Relaxed surfaces of AgTe3 (R-3m)

Miller indices refer to the conventional cell with roughly a = 4.3 Å, c = 20.2 Å. A slab's termination, or an adsorbate's site, needn't be the most stable one. Unless it was free, the lattice is the bulk crystal's, which may come from another functional.

A (10-14) slab (5 Ag and 15 Te atoms), relaxed in r2SCAN with the first 4 atoms held:
20
Lattice="4.3141 0 0 0 8.5965 0 0 0 26.8075" pbc="T T F"
Te 0 0.176 13.29
Ag 2.157 2.165 13.404
Te 2.157 6.463 13.404
Te 0 4.154 13.518
Te 2.157 1.884 7.003
Te 0 4.177 7.306
Ag 2.157 6.22 7.442
Te 0 8.4 7.416
Te 0 4.167 10.311
Te 2.157 6.495 10.297
Ag 0 8.555 10.284
Te 2.157 1.999 10.616
Te 2.157 2.331 16.191
Te 0 0.163 16.496
Ag 0 4.372 16.523
Te 2.157 6.431 16.511
Te 0 4.526 19.392
Ag 2.157 6.707 19.365
Te 0 0.153 19.501
Te 2.157 2.446 19.805

A (11-26) slab (7 Ag and 21 Te atoms), relaxed in r2SCAN with the first 10 atoms held:
28
Lattice="7.4722 0 0 2.4907 8.2277 0 0 0 27.051" pbc="T T F"
Ag 2.491 3.704 11.689
Te 3.736 7.818 11.689
Te 4.981 5.028 12.504
Te 3.736 1.249 12.71
Ag 6.227 2.573 13.525
Te 7.472 6.687 13.525
Te 1.245 3.897 14.341
Te 7.472 0.118 14.547
Ag 2.491 1.442 15.362
Te 3.736 5.556 15.362
Te 7.902 4.764 7.226
Te 1.614 2.293 7.591
Ag 2.57 6.14 8.176
Te 4.874 7.332 9.013
Te 3.724 3.314 9.107
Te 5.25 0.863 9.581
Ag 6.359 4.968 9.654
Te 8.768 6.306 10.82
Te 7.246 2.458 10.891
Te 5.208 2.688 16.16
Te 6.177 7.067 16.231
Ag 6.095 0.177 17.397
Te 7.204 4.282 17.47
Te 1.257 1.831 17.944
Te 2.599 6.041 18.038
Ag 4.902 7.233 18.875
Te 3.368 2.852 19.46
Te 4.552 0.381 19.825

A (10-17) slab (14 Ag and 42 Te atoms), relaxed in r2SCAN with the first 26 atoms held:
56
Lattice="8.6282 0 0 -2.157 11.184 0 0 0 30.783" pbc="T T F"
Te 2.157 1.224 11.881
Te 6.471 1.224 11.881
Te 2.157 10.216 12.619
Te 6.471 10.216 12.619
Ag 0 8.272 13.051
Ag 4.314 8.272 13.051
Te 2.157 6.327 13.483
Te 6.471 6.327 13.483
Te 0 4.136 14.221
Te 4.314 4.136 14.221
Te 2.157 1.945 14.96
Te 6.471 1.945 14.96
Ag 0 0 15.392
Ag 4.314 0 15.392
Te 0 9.239 15.823
Te 4.314 9.239 15.823
Te 2.157 7.048 16.562
Te 6.471 7.048 16.562
Te 0 4.857 17.3
Te 4.314 4.857 17.3
Ag 2.157 2.912 17.732
Ag 6.471 2.912 17.732
Te 0 0.967 18.164
Te 4.314 0.967 18.164
Te 0 9.96 18.902
Te 4.314 9.96 18.902
Te 0.586 3.903 6.369
Te 2.803 4.6 7.836
Te 6.764 4.039 7.877
Ag 4.297 2.379 8.427
Ag -0.039 2.057 8.468
Te 6.228 0.399 8.884
Te 2.072 0.389 8.973
Te 2.621 9.175 9.058
Te -1.726 9.258 9.141
Te -0.049 7.361 10.347
Te 4.343 7.387 10.31
Ag 6.625 5.353 10.481
Ag 2.258 5.372 10.561
Te 4.595 3.509 11.234
Te 0.228 3.416 11.253
Te 6.19 7.675 19.549
Te 1.929 7.768 19.53
Ag -0.101 5.812 20.223
Ag 4.16 5.831 20.302
Te 2.206 3.822 20.436
Te 6.442 3.796 20.473
Te 3.883 1.926 21.642
Te 8.164 2.009 21.725
Te 0.085 10.795 21.81
Te 4.557 10.785 21.899
Ag 2.196 9.127 22.315
Ag 6.489 8.805 22.356
Te -0.646 6.584 22.947
Te 4.021 7.145 22.906
Te 1.571 7.281 24.414

A (02-21) slab (14 Ag and 42 Te atoms), relaxed in r2SCAN with the first 22 atoms held:
56
Lattice="8.6282 0 0 -2.157 14.0673 0 0 0 27.4251" pbc="T T F"
Te 0 1.108 11.369
Te 4.314 1.108 11.369
Ag 0 6.537 11.852
Ag 4.314 6.537 11.852
Te 0 11.967 12.334
Te 4.314 11.967 12.334
Te 2.157 2.938 12.782
Te 6.471 2.938 12.782
Te 2.157 7.976 13.23
Te 6.471 7.976 13.23
Ag 2.157 13.406 13.713
Ag 6.471 13.406 13.713
Te 0 4.768 14.195
Te 4.314 4.768 14.195
Te 0 9.806 14.643
Te 4.314 9.806 14.643
Te 2.157 0.777 15.091
Te 6.471 0.777 15.091
Ag 2.157 6.207 15.573
Ag 6.471 6.207 15.573
Te 2.157 11.637 16.056
Te 6.471 11.637 16.056
Te -0.208 8.092 6.924
Te -0.041 10.805 6.904
Te 6.478 1.519 7.796
Te 2.159 1.59 7.791
Te 4.371 3.181 8.603
Te 6.606 11.841 8.594
Te 2.46 12.193 8.832
Te 0.063 3.463 8.89
Ag 1.534 7.617 9.019
Ag 7.323 7.521 9.377
Te 4.325 8.348 9.648
Ag 0.048 13.654 9.835
Ag 4.383 13.78 10.023
Te 2.061 5.183 10.277
Te 6.496 5.022 10.355
Te 2.152 10.045 10.603
Te 6.684 9.948 10.784
Te -0.213 2.796 16.641
Te 4.319 2.7 16.822
Te 4.41 7.561 17.148
Te -0.025 7.722 17.07
Ag -0.069 13.032 17.402
Ag 4.266 13.158 17.59
Te 2.146 4.396 17.777
Ag 7.777 5.224 18.048
Ag 4.937 5.128 18.406
Te 6.409 9.281 18.535
Te 4.011 0.551 18.593
Te -0.135 0.903 18.831
Te 2.1 9.563 18.822
Te -0.007 11.225 19.629
Te 4.313 11.154 19.635
Te 6.513 1.94 20.521
Te 6.679 4.653 20.502
